Relaxed structures from a DFT study of the recoil ejection of Cl from the surface of Si(111), with one H on each top Si atom, then modified (added HCl: 5.2 per nm²)

They can include metastable forms, forms that only their symmetry keeps from distorting, and reference structures, such as a clean host or a free molecule. Many lattices were held, and may come from another functional. Learned potentials proposed many of the starting structures, and made any amorphous part.

A slab (6 Cl, 24 H and 54 Si atoms), relaxed in r2SCAN with the first 27 atoms held:
84
Lattice="11.531 0 0 -5.7655 9.9861 0 0 0 27.9" pbc="T T F"
H 1.922 1.11 2
H 5.765 1.11 2
H 9.609 1.11 2
H 0 4.438 2
H 3.844 4.438 2
H 7.687 4.438 2
H -1.922 7.767 2
H 1.922 7.767 2
H 5.766 7.767 2
Si 1.922 1.11 3.496
Si 5.765 1.11 3.496
Si 9.609 1.11 3.496
Si 0 4.438 3.496
Si 3.844 4.438 3.496
Si 7.687 4.438 3.496
Si -1.922 7.767 3.496
Si 1.922 7.767 3.496
Si 5.766 7.767 3.496
Si 0 0 4.28
Si 3.844 0 4.28
Si 7.687 0 4.28
Si -1.922 3.329 4.28
Si 1.922 3.329 4.28
Si 5.766 3.329 4.28
Si -3.844 6.657 4.28
Si 0 6.657 4.28
Si 3.844 6.657 4.28
Si 3.828 0.013 6.604
Si 11.528 0.002 6.634
Si -1.92 3.34 6.642
Si 1.907 3.341 6.639
Si 5.765 3.332 6.622
Si 0 6.649 6.64
Si 3.852 6.649 6.642
Si -3.836 6.654 6.634
Si 1.923 9.971 6.61
Si -0.021 8.888 7.345
Si -0.009 2.215 7.438
Si 3.837 2.226 7.382
Si 7.686 2.197 7.356
Si 5.782 5.541 7.435
Si -3.838 8.877 7.4
Si 3.841 8.875 7.416
Si -1.92 5.557 7.462
Si 1.929 5.556 7.457
H 7.677 2.125 8.841
H -0.065 8.937 8.829
Si 3.897 2.194 9.714
Si -3.841 8.889 9.74
Si 0.015 2.228 9.797
Si 1.966 5.508 9.828
Si -1.883 5.588 9.832
Si 5.79 5.555 9.792
Si 3.887 8.867 9.761
H 5.112 1.44 10.136
Si 1.973 1.122 10.489
H 7.647 3.158 10.528
Si 3.904 4.379 10.547
Si 5.789 7.778 10.493
H 0.905 8.451 10.473
Si 0.02 4.436 10.593
Si 7.706 4.617 10.741
Si 2.14 7.674 10.719
Si -2.135 7.72 10.803
Si 9.909 0.918 10.855
H -0.919 8.548 10.931
H 8.616 1.598 11.082
H 3.903 4.33 12.035
H 5.793 7.829 11.981
H 0.016 4.393 12.082
H 10.466 0.571 12.189
H -2.645 7.477 12.181
Cl 2.041 1.118 12.569
Cl 5.941 1.714 13.003
Si 7.677 4.937 13.069
Si 2.193 7.763 13.054
H 6.707 5.982 13.472
H -2.513 5.287 13.599
H 2.367 9.139 13.557
Cl 0.36 7.111 13.72
Cl 3.648 6.623 13.933
Si 7.094 2.953 14.155
Cl 8.798 1.932 14.637
Cl 6.059 3.321 15.873
